Relaxed crystal structures

Mn4AsTe3 (P-6m2), relaxed in r2SCAN:
{"group": "P-6m2", "cell": {"a": 3.998, "c": 13.125}, "sites": [["Mn", "2g", 0, 0, 0.112], ["Mn", "2g", 0, 0, 0.3713], ["As", "1c", "1/3", "2/3", 0], ["Te", "2i", "2/3", "1/3", 0.2417], ["Te", "1d", "1/3", "2/3", 0.5]]}

Mn4RuPd3 (I4/mmm), relaxed in r2SCAN:
{"group": "I4/mmm", "cell": {"a": 5.682, "c": 7.147}, "sites": [["Mn", "8f", 0.25, 0.25, 0.25], ["Ru", "2a", 0, 0, 0], ["Pd", "2b", 0, 0, 0.5], ["Pd", "4c", 0, 0.5, 0]]}

Mn2Pd3As (P-3m1), relaxed in r2SCAN:
{"group": "P-3m1", "cell": {"a": 4.408, "c": 5.407}, "sites": [["As", "1a", 0, 0, 0], ["Mn", "2d", "1/3", "2/3", 0.3463], ["Pd", "1b", 0, 0, 0.5], ["Pd", "2d", "1/3", "2/3", 0.8438]]}

Mn3Rh4As (Im-3m), relaxed in r2SCAN:
{"group": "Im-3m", "cell": {"a": 6.07}, "sites": [["As", "2a", 0, 0, 0], ["Mn", "6b", 0, 0.5, 0.5], ["Rh", "8c", 0.25, 0.25, 0.25]]}

Mn2Rh3As (Immm), relaxed in r2SCAN:
{"group": "Immm", "cell": {"a": 4.064, "b": 12.144, "c": 6.761}, "sites": [["Mn", "2a", 0, 0, 0], ["As", "4g", 0, 0.3237, 0], ["Mn", "2c", 0.5, 0.5, 0], ["Mn", "4h", 0, 0.3496, 0.5], ["Rh", "4j", 0.5, 0, 0.273], ["Rh", "8l", 0, 0.1697, 0.2641]]}

Mn3Rh4As (R-3m), relaxed in r2SCAN:
{"group": "R-3m", "cell": {"a": 4.294, "c": 20.999}, "sites": [["As", "3a", 0, 0, 0], ["Mn", "6c", 0, 0, 0.2464], ["Mn", "3b", 0, 0, 0.5], ["Rh", "6c", 0, 0, 0.1218], ["Rh", "6c", 0, 0, 0.3722]]}

Mn2Rh3As (P-3m1), relaxed in r2SCAN:
{"group": "P-3m1", "cell": {"a": 4.296, "c": 10.549}, "sites": [["Mn", "1a", 0, 0, 0], ["As", "2d", "1/3", "2/3", 0.1707], ["Mn", "2d", "1/3", "2/3", 0.6614], ["Mn", "1b", 0, 0, 0.5], ["Rh", "2c", 0, 0, 0.2446], ["Rh", "2d", "1/3", "2/3", 0.412], ["Rh", "2d", "1/3", "2/3", 0.9181]]}

Mn4Rh5As (P4/m), relaxed in r2SCAN:
{"group": "P4/m", "cell": {"a": 6.805, "c": 3.034}, "sites": [["As", "1a", 0, 0, 0], ["Mn", "4j", 0.4109, 0.2014, 0], ["Rh", "1d", 0.5, 0.5, 0.5], ["Rh", "4k", 0.0964, 0.2863, 0.5]]}
